Relaxed surfaces of Y4IrSe3 (Cmmm)

Miller indices refer to the conventional cell with roughly a = 8.2 Å, b = 11.5 Å, c = 4.0 Å. A slab's termination, or an adsorbate's site, needn't be the most stable one. Unless it was free, the lattice is the bulk crystal's, which may come from another functional.

A (201) slab (8 Ir, 24 Se and 32 Y atoms), relaxed in r2SCAN+rVV10 with the first 32 atoms held:
64
Lattice="11.5709 0 0 0 11.6138 0 0 0 24.212" pbc="T T F"
Y 7.17 0 10.54
Y 1.385 5.807 10.54
Ir 4.404 0 10.661
Se 10.19 0 10.661
Y 4.404 2.737 10.661
Se 1.512 2.903 10.661
Se 7.297 2.903 10.661
Y 10.19 3.07 10.661
Se 4.404 5.807 10.661
Ir 10.19 5.807 10.661
Y 10.19 8.544 10.661
Se 1.512 8.71 10.661
Se 7.297 8.71 10.661
Y 4.404 8.877 10.661
Y 1.639 0 10.782
Y 7.424 5.807 10.782
Y 4.408 0 13.43
Y 10.194 5.807 13.43
Ir 1.642 0 13.551
Se 7.428 0 13.551
Y 1.642 2.737 13.551
Se 4.535 2.903 13.551
Se 10.321 2.903 13.551
Y 7.428 3.07 13.551
Se 1.642 5.807 13.551
Ir 7.428 5.807 13.551
Y 7.428 8.544 13.551
Se 4.535 8.71 13.551
Se 10.321 8.71 13.551
Y 1.642 8.877 13.551
Y 10.448 0 13.672
Y 4.662 5.807 13.672
Se 4.286 2.935 7.645
Se 10.071 2.872 7.645
Se 4.286 8.679 7.645
Se 10.071 8.742 7.645
Se 1.351 0 7.714
Se 7.136 5.807 7.714
Ir 7.2 0 7.78
Ir 1.414 5.807 7.78
Y 9.874 0 7.871
Y 7.178 2.717 7.864
Y 1.393 3.09 7.864
Y 4.089 5.807 7.871
Y 1.393 8.523 7.864
Y 7.178 8.897 7.864
Y 4.375 0 7.995
Y 10.16 5.807 7.995
Y 1.672 0 16.217
Y 7.457 5.807 16.217
Y 7.744 0 16.341
Y 10.439 2.717 16.348
Y 4.654 3.09 16.348
Y 1.958 5.807 16.341
Y 4.654 8.523 16.348
Y 10.439 8.897 16.348
Ir 10.418 0 16.432
Ir 4.633 5.807 16.432
Se 4.696 0 16.498
Se 10.482 5.807 16.498
Se 1.761 2.935 16.567
Se 7.547 2.872 16.567
Se 1.761 8.679 16.567
Se 7.547 8.742 16.567

A (010) slab (2 Ir, 6 Se and 8 Y atoms, net moment 0.1 μB), relaxed in r2SCAN+rVV10 with the first 8 atoms held:
16
Lattice="3.9974 0 0 0 8.3647 0 0 0 24.1767" pbc="T T F"
Ir 1.999 0 10.72
Y 0 1.916 10.72
Se 1.999 4.182 10.72
Y 0 6.449 10.72
Y 1.999 0 13.457
Se 0 2.091 13.623
Se 0 6.274 13.623
Y 1.999 4.182 13.79
Se 0 2.157 7.612
Se 0 6.207 7.612
Y 1.999 4.182 7.982
Y 1.999 0 8.09
Se 1.999 0 16.439
Y 0 2.287 16.451
Ir 1.999 4.182 16.51
Y 0 6.077 16.451

A (311) slab (10 Ir, 30 Se and 40 Y atoms), relaxed in r2SCAN+rVV10 with the first 28 atoms held:
80
Lattice="12.2825 0 0 -3.903 14.0908 0 0 0 26.519" pbc="T T F"
Y 2.889 6.467 11.435
Y 7.079 13.513 11.435
Y 0.637 2.797 11.545
Y 4.826 9.842 11.545
Se 1.444 0.078 12.138
Se 3.539 3.601 12.138
Se 5.634 7.123 12.138
Se 7.729 10.646 12.138
Y 6.442 4.405 12.731
Y -1.651 11.45 12.731
Y 4.19 0.734 12.84
Y 8.379 7.78 12.84
Se 6.935 1.599 13.26
Ir 9.03 5.122 13.26
Se -1.158 8.644 13.26
Ir 0.937 12.167 13.26
Y 9.68 2.464 13.679
Y 1.588 9.509 13.679
Y -0.664 5.838 13.788
Y 3.525 12.884 13.788
Se 0.143 3.12 14.381
Se 2.238 6.642 14.381
Se 4.333 10.165 14.381
Se 6.428 13.688 14.381
Y 0.951 0.401 14.975
Y 5.141 7.446 14.975
Y 2.889 3.776 15.084
Y 7.079 10.821 15.084
Se 8.401 0.75 7.616
Se 0.308 7.795 7.616
Y 1.124 5.286 8.39
Y 5.314 12.331 8.39
Y 11.004 1.479 8.486
Y 2.911 8.524 8.486
Se 1.522 2.461 8.63
Se 5.712 9.506 8.63
Ir 3.654 5.936 8.794
Ir 7.843 12.981 8.794
Y 4.149 3.394 9.412
Y 6.188 6.789 9.422
Y 8.339 10.439 9.412
Y -1.905 13.834 9.422
Se 6.902 4.06 9.797
Se -1.191 11.106 9.797
Se 4.817 0.561 9.853
Se 9.007 7.607 9.853
Y 7.768 1.363 10.319
Y -0.325 8.409 10.319
Y 9.619 4.789 10.652
Y 1.526 11.835 10.652
Ir 10.33 2.11 10.998
Se 0.139 5.605 11.014
Ir 2.237 9.155 10.998
Se 4.328 12.651 11.014
Ir 3.574 1.11 15.494
Se 5.628 4.654 15.459
Ir 7.764 8.155 15.494
Se -2.465 11.7 15.459
Y 6.196 1.846 16.019
Y -1.897 8.892 16.019
Y 8.381 5.5 16.07
Y 0.288 12.546 16.07
Se 9.055 2.577 16.647
Se 0.963 9.623 16.647
Se -1.142 6.209 16.73
Se 3.048 13.254 16.73
Y -0.347 3.479 17.11
Y 1.621 6.733 17.106
Y 3.842 10.524 17.11
Y 5.811 13.778 17.106
Ir 2.202 4.175 17.734
Ir 6.392 11.22 17.734
Se 0.016 0.691 17.788
Se 4.206 7.737 17.788
Y 2.826 1.403 18.029
Y 7.015 8.448 18.029
Y 4.786 4.963 18.134
Y -3.306 12.008 18.134
Se 7.363 5.734 18.798
Se -0.73 12.779 18.798

A (150) slab (10 Ir, 30 Se and 40 Y atoms), relaxed in r2SCAN+rVV10 with the first 28 atoms held:
80
Lattice="3.9974 0 0 0 43.4063 0 0 0 26.4904" pbc="T T F"
Y 1.999 5.774 11.406
Y 1.999 27.477 11.406
Y 0 16.412 11.52
Y 0 38.115 11.52
Se 0 7.744 12.126
Se 1.999 18.596 12.126
Se 0 29.447 12.126
Se 1.999 40.299 12.126
Y 0 20.78 12.733
Y 0 42.483 12.733
Y 1.999 9.715 12.846
Y 1.999 31.418 12.846
Ir 1.999 0.923 13.245
Se 0 11.774 13.245
Ir 1.999 22.626 13.245
Se 0 33.477 13.245
Y 1.999 13.834 13.644
Y 1.999 35.537 13.644
Y 0 2.768 13.758
Y 0 24.471 13.758
Se 1.999 4.952 14.364
Se 0 15.804 14.364
Se 1.999 26.656 14.364
Se 0 37.507 14.364
Y 0 7.137 14.971
Y 0 28.84 14.971
Y 1.999 17.774 15.084
Y 1.999 39.478 15.084
Se 1.999 2.767 7.859
Se 1.999 24.47 7.859
Y 0 4.64 8.37
Y 0 26.343 8.37
Y 1.999 15.47 8.551
Se 0 17.588 8.625
Y 1.999 37.173 8.551
Se 0 39.291 8.625
Ir 1.999 6.559 8.8
Ir 1.999 28.262 8.8
Y 0 8.325 9.368
Y 0 30.028 9.368
Y 1.999 19.426 9.504
Y 1.999 41.13 9.504
Se 0 21.373 9.727
Se 0 43.076 9.727
Se 1.999 10.436 9.95
Se 1.999 32.14 9.95
Y 1.999 1.641 10.453
Y 0 12.657 10.474
Y 1.999 23.344 10.453
Y 0 34.361 10.474
Ir 1.999 14.565 10.97
Ir 1.999 36.268 10.97
Se 0 3.733 11.069
Se 0 25.437 11.069
Ir 1.999 8.988 15.455
Se 0 19.845 15.5
Ir 1.999 30.691 15.455
Se 0 41.548 15.5
Y 1.999 0.257 15.86
Y 1.999 21.96 15.86
Y 0 10.885 16.206
Y 0 32.588 16.206
Se 1.999 13.087 16.488
Se 1.999 34.79 16.488
Se 0 2.156 16.828
Se 0 23.86 16.828
Y 1.999 4.152 16.978
Y 1.999 25.855 16.978
Y 0 15.179 17.138
Y 0 36.882 17.138
Ir 1.999 17.019 17.688
Ir 1.999 38.722 17.688
Se 0 6.018 17.805
Se 0 27.722 17.805
Y 1.999 8.293 18.011
Y 1.999 29.996 18.011
Y 0 18.709 18.138
Y 0 40.412 18.138
Se 0 9.977 18.878
Se 0 31.68 18.878

A (311) slab (10 Ir, 30 Se and 40 Y atoms), relaxed in r2SCAN+rVV10 with the first 30 atoms held:
80
Lattice="12.2825 0 0 -3.903 14.0908 0 0 0 25.9259" pbc="T T F"
Y 7.428 3.759 10.951
Y -0.664 10.804 10.951
Se 8.236 1.04 11.545
Se 10.331 4.563 11.545
Se 0.143 8.085 11.545
Se 2.238 11.608 11.545
Y 0.951 5.367 12.138
Y 5.141 12.412 12.138
Y 10.981 1.696 12.247
Y 2.889 8.742 12.247
Se 1.444 2.561 12.666
Ir 3.539 6.083 12.666
Se 5.634 9.606 12.666
Ir 7.729 13.129 12.666
Y 4.19 3.425 13.086
Y 8.379 10.471 13.086
Y 6.127 6.8 13.195
Y -1.965 13.846 13.195
Se 4.84 0.559 13.788
Se 6.935 4.082 13.788
Se 9.03 7.604 13.788
Se -1.158 11.127 13.788
Y 7.743 1.363 14.381
Y -0.35 8.408 14.381
Y 9.68 4.738 14.491
Y 1.588 11.783 14.491
Ir 10.331 2.08 14.91
Se 0.143 5.603 14.91
Ir 2.238 9.125 14.91
Se 4.333 12.648 14.91
Y 7.917 6.261 7.833
Y -0.176 13.306 7.833
Y 5.628 2.513 7.92
Y -2.464 9.559 7.92
Se 8.363 3.447 8.061
Ir -1.869 6.947 8.139
Se 0.271 10.492 8.061
Ir 2.32 13.993 8.139
Y 8.78 0.685 8.828
Y 10.959 4.409 8.828
Y 0.687 7.73 8.828
Y 2.867 11.455 8.828
Se 11.636 1.533 9.242
Se 1.444 4.993 9.185
Se 3.543 8.578 9.242
Se 5.634 12.038 9.185
Y 2.249 2.319 9.877
Y 6.439 9.365 9.877
Y 4.138 5.751 10.049
Y 8.328 12.797 10.049
Ir 4.832 3.08 10.383
Ir 9.022 10.125 10.383
Se 6.937 6.563 10.453
Se -1.156 13.608 10.453
Y 5.505 0.426 10.792
Y 9.695 7.471 10.792
Y 2.906 6.451 15.475
Y 7.096 13.497 15.475
Y 0.654 2.803 15.618
Y 4.844 9.849 15.618
Se 3.608 3.548 16.034
Se 7.798 10.594 16.034
Se 1.497 0.098 16.119
Se 5.687 7.143 16.119
Y 4.248 0.688 16.518
Y 6.466 4.432 16.516
Y 8.438 7.733 16.518
Y -1.627 11.477 16.516
Ir 8.974 5.198 17.129
Ir 0.881 12.243 17.129
Se 6.821 1.693 17.239
Se -1.271 8.739 17.239
Y 9.714 2.368 17.483
Y 1.621 9.413 17.483
Y -0.578 5.941 17.609
Y 3.612 12.987 17.609
Se 1.976 6.735 18.186
Se 6.166 13.781 18.186
Se -0.077 3.336 18.28
Se 4.113 10.382 18.28

A (150) slab (10 Ir, 30 Se and 40 Y atoms), relaxed in r2SCAN+rVV10 with the first 30 atoms held:
80
Lattice="3.9974 0 0 0 43.4063 0 0 0 25.8839" pbc="T T F"
Y 0 8.352 10.913
Y 0 30.055 10.913
Se 1.999 10.536 11.52
Se 0 21.388 11.52
Se 1.999 32.239 11.52
Se 0 43.091 11.52
Y 0 12.72 12.126
Y 0 34.423 12.126
Y 1.999 1.655 12.239
Y 1.999 23.358 12.239
Se 0 3.714 12.639
Ir 1.999 14.566 12.639
Se 0 25.417 12.639
Ir 1.999 36.269 12.639
Y 1.999 5.774 13.038
Y 1.999 27.477 13.038
Y 0 16.412 13.151
Y 0 38.115 13.151
Se 0 7.744 13.758
Se 1.999 18.596 13.758
Se 0 29.447 13.758
Se 1.999 40.299 13.758
Y 0 20.78 14.364
Y 0 42.483 14.364
Y 1.999 9.715 14.477
Y 1.999 31.418 14.477
Ir 1.999 0.923 14.877
Se 0 11.774 14.877
Ir 1.999 22.626 14.877
Se 0 33.477 14.877
Y 0 18.513 7.694
Y 0 40.216 7.694
Y 1.999 7.448 7.945
Y 1.999 29.151 7.945
Se 0 9.561 8.023
Se 0 31.265 8.023
Ir 1.999 20.217 8.114
Ir 1.999 41.92 8.114
Y 0 0.337 8.736
Y 0 22.04 8.736
Y 1.999 11.396 8.914
Y 1.999 33.099 8.914
Se 0 13.387 9.054
Se 0 35.091 9.054
Se 1.999 2.441 9.374
Se 1.999 24.144 9.374
Y 0 4.62 9.871
Y 0 26.323 9.871
Y 1.999 15.249 10.028
Y 1.999 36.952 10.028
Ir 1.999 6.524 10.365
Se 0 17.37 10.363
Ir 1.999 28.228 10.365
Se 0 39.073 10.363
Y 1.999 19.464 10.686
Y 1.999 41.168 10.686
Y 1.999 13.859 15.456
Y 1.999 35.562 15.456
Y 0 2.818 15.608
Y 0 24.521 15.608
Se 1.999 5.064 15.904
Se 1.999 26.767 15.904
Se 0 15.86 16.172
Se 0 37.563 16.172
Y 1.999 17.812 16.387
Y 1.999 39.515 16.387
Y 0 7.15 16.523
Y 0 28.853 16.523
Ir 1.999 8.924 17.082
Ir 1.999 30.627 17.082
Se 0 19.678 17.207
Se 0 41.381 17.207
Y 1.999 0.239 17.431
Y 1.999 21.942 17.431
Y 0 10.845 17.547
Y 0 32.549 17.547
Se 1.999 12.718 18.05
Se 1.999 34.421 18.05
Se 0 1.933 18.283
Se 0 23.637 18.283

A (041) slab (10 Ir, 30 Se and 40 Y atoms), relaxed in r2SCAN+rVV10:
80
Lattice="8.3647 0 0 0 19.7624 0 0 0 27.0459" pbc="T T F"
Ir 0 4.918 7.689
Se 0 14.794 7.889
Y 4.182 9.965 7.95
Y 0 19.659 8.092
Se 2.131 8.242 8.676
Se 6.234 8.242 8.676
Se 2.192 18.094 8.732
Se 6.173 18.094 8.732
Y 1.674 3.334 8.963
Y 6.69 3.334 8.963
Y 2.102 13.282 8.985
Y 6.263 13.282 8.985
Y 0 6.598 9.653
Ir 4.182 11.72 9.877
Se 4.182 2.059 9.992
Y 4.182 16.646 10.019
Ir 0 1.539 10.142
Se 0 11.728 10.121
Y 0 16.705 10.127
Y 4.182 6.949 10.198
Y 2.179 0.177 11.057
Y 6.185 0.177 11.057
Y 2.225 10.058 11.068
Y 6.139 10.058 11.068
Se 2.082 5.141 11.164
Se 6.283 5.141 11.164
Se 2.108 15.019 11.214
Se 6.256 15.019 11.214
Y 4.182 13.251 12.229
Ir 0 18.512 12.173
Y 0 3.324 12.257
Ir 4.182 8.501 12.314
Se 0 8.435 12.351
Se 4.182 18.279 12.394
Y 0 13.426 12.494
Y 4.182 3.639 12.603
Se 2.091 1.884 13.523
Se 6.274 1.884 13.523
Y 2.364 6.824 13.525
Y 6.001 6.824 13.525
Se 2.091 11.766 13.523
Se 6.274 11.766 13.523
Y 1.818 16.707 13.521
Y 6.546 16.707 13.521
Y 0 0.13 14.443
Y 4.182 10.105 14.552
Se 0 5.252 14.651
Ir 0 15.03 14.732
Se 4.182 15.097 14.695
Y 4.182 0.445 14.789
Y 0 10.28 14.817
Ir 4.182 5.02 14.873
Se 2.074 8.513 15.832
Se 6.291 8.513 15.832
Se 2.1 18.391 15.882
Se 6.264 18.391 15.882
Y 2.003 3.592 15.989
Y 6.362 3.592 15.989
Y 1.957 13.473 15.978
Y 6.408 13.473 15.978
Y 0 16.582 16.847
Ir 4.182 2.23 16.904
Y 4.182 6.826 16.919
Se 4.182 11.803 16.925
Y 0 6.885 17.027
Se 0 1.71 17.054
Ir 0 11.812 17.169
Y 4.182 16.933 17.393
Y 2.508 0.435 18.083
Y 5.857 0.435 18.083
Y 2.08 10.25 18.061
Y 6.285 10.25 18.061
Se 1.991 5.437 18.314
Se 6.374 5.437 18.314
Se 2.051 15.289 18.37
Se 6.314 15.289 18.37
Y 4.182 3.872 18.953
Y 0 13.567 19.096
Se 4.182 8.738 19.157
Ir 4.182 18.613 19.357

A (110) slab (4 Ir, 12 Se and 16 Y atoms, net moment 0.7 μB), relaxed in r2SCAN+rVV10 with the first 12 atoms held:
32
Lattice="3.9974 0 0 0 14.3125 0 0 0 28.875" pbc="T T F"
Y 1.999 0.223 12.643
Y 0 3.564 12.598
Y 1.999 7.38 12.643
Y 0 10.72 12.598
Se 0 1.311 14.437
Se 1.999 4.889 14.437
Se 0 8.467 14.437
Se 1.999 12.045 14.437
Y 1.999 2.398 16.232
Y 1.999 9.554 16.232
Y 0 6.213 16.277
Y 0 13.37 16.277
Se 0 10.6 7.702
Se 1.999 14.311 7.863
Y 1.999 11.848 9.139
Y 0 1.183 9.388
Y 0 8.559 9.529
Y 1.999 4.629 9.574
Ir 1.999 2.455 11.025
Se 0 6.039 11.075
Ir 1.999 9.576 11.07
Se 0 13.143 11.071
Ir 1.999 0.28 17.839
Se 0 3.657 17.77
Ir 1.999 7.335 17.878
Se 0 10.96 17.861
Y 0 8.415 19.236
Y 1.999 4.932 19.322
Y 1.999 12.555 19.421
Y 0 1.366 19.797
Se 1.999 2.887 21.101
Se 0 13.206 21.179

A (120) slab (6 Ir, 18 Se and 24 Y atoms, net moment 1.2 μB), relaxed in r2SCAN+rVV10 with the first 32 atoms held:
48
Lattice="3.9974 0 0 0 20.3656 0 0 0 33.188" pbc="T T F"
Y 1.999 1.875 12.284
Se 1.999 6.871 12.42
Ir 1.999 17.054 12.42
Y 1.999 11.868 12.557
Y 0 18.628 13.513
Se 0 3.498 13.613
Se 0 13.681 13.613
Y 0 8.733 13.713
Y 1.999 15.493 14.669
Se 1.999 0.124 14.805
Ir 1.999 10.307 14.805
Y 1.999 5.121 14.942
Y 0 11.881 15.898
Se 0 6.933 15.998
Se 0 17.116 15.998
Y 0 1.986 16.098
Y 1.999 8.746 17.054
Ir 1.999 3.56 17.19
Se 1.999 13.743 17.19
Y 1.999 18.739 17.327
Y 0 5.133 18.283
Se 0 0.186 18.383
Se 0 10.369 18.383
Y 0 15.605 18.483
Y 1.999 1.999 19.439
Se 1.999 6.995 19.575
Ir 1.999 17.178 19.575
Y 1.999 11.992 19.712
Y 0 18.752 20.668
Se 0 3.622 20.768
Se 0 13.805 20.768
Y 0 8.858 20.868
Se 1.999 0.295 7.942
Se 0 17.034 8.934
Y 0 1.847 9.048
Y 1.999 18.627 9.901
Ir 1.999 3.511 10.115
Se 1.999 13.502 10.341
Y 0 15.315 11.124
Y 0 5.006 11.231
Se 0 0.06 11.295
Y 1.999 15.597 21.698
Y 1.999 5.376 21.757
Ir 1.999 10.433 21.943
Y 0 11.85 23.132
Se 0 6.818 23.195
Y 1.999 8.891 24.138
Se 0 10.261 25.461

A (100) slab (4 Ir, 12 Se and 16 Y atoms), relaxed in r2SCAN+rVV10:
32
Lattice="3.9974 0 0 0 11.6138 0 0 0 32.0295" pbc="T T F"
Se 0 8.724 7.604
Y 0 11.466 7.919
Y 1.999 8.709 9.508
Ir 1.999 0.107 9.65
Y 1.999 2.873 9.909
Se 1.999 5.72 9.863
Y 0 11.604 11.552
Se 0 8.722 11.765
Se 0 2.901 11.95
Y 0 5.818 11.985
Se 1.999 0.016 13.884
Y 1.999 8.561 13.878
Y 1.999 3.082 14.001
Ir 1.999 5.833 13.97
Y 0 5.839 15.882
Se 0 8.743 15.948
Y 0 0.032 16.147
Se 0 2.936 16.081
Y 1.999 8.889 18.029
Ir 1.999 0.026 18.06
Se 1.999 5.823 18.146
Y 1.999 2.754 18.152
Y 0 0.011 20.044
Se 0 8.708 20.079
Se 0 2.915 20.265
Y 0 5.797 20.477
Y 1.999 8.68 22.12
Se 1.999 11.527 22.167
Ir 1.999 5.914 22.379
Y 1.999 2.902 22.522
Y 0 5.659 24.11
Se 0 2.917 24.425

A (130) slab (6 Ir, 18 Se and 24 Y atoms, net moment 0.3 μB), relaxed in r2SCAN+rVV10 with the first 22 atoms held:
48
Lattice="3.9974 0 0 0 27.6514 0 0 0 26.6443" pbc="T T F"
Y 0 3.414 11.163
Y 0 17.24 11.163
Ir 1.999 5.152 11.968
Se 0 12.065 11.968
Ir 1.999 18.978 11.968
Se 0 25.891 11.968
Y 0 6.891 12.772
Y 0 20.716 12.772
Y 1.999 0.067 12.997
Y 1.999 13.893 12.997
Se 0 2.035 13.724
Se 1.999 8.948 13.724
Se 0 15.861 13.724
Se 1.999 22.774 13.724
Y 1.999 4.003 14.452
Y 1.999 17.828 14.452
Y 0 11.005 14.677
Y 0 24.831 14.677
Se 0 5.831 15.481
Ir 1.999 12.743 15.481
Se 0 19.656 15.481
Ir 1.999 26.569 15.481
Y 0 9.866 7.745
Y 0 23.695 7.73
Ir 1.999 11.502 8.408
Ir 1.999 25.31 8.421
Se 0 18.375 8.496
Y 0 13.223 9.331
Y 0 27.012 9.339
Y 1.999 19.96 9.473
Y 1.999 6.365 9.62
Se 0 8.378 10.227
Se 0 22.123 10.163
Se 1.999 1.319 10.316
Se 1.999 15.122 10.356
Y 1.999 10.362 10.833
Y 1.999 24.139 10.821
Y 1.999 7.688 16.164
Y 1.999 21.514 16.156
Y 0 14.673 16.348
Y 0 0.842 16.59
Se 1.999 2.74 16.968
Se 1.999 16.549 16.96
Se 0 9.367 17.32
Se 0 23.237 17.26
Y 1.999 11.466 17.718
Y 1.999 25.439 17.832
Se 0 26.942 18.965
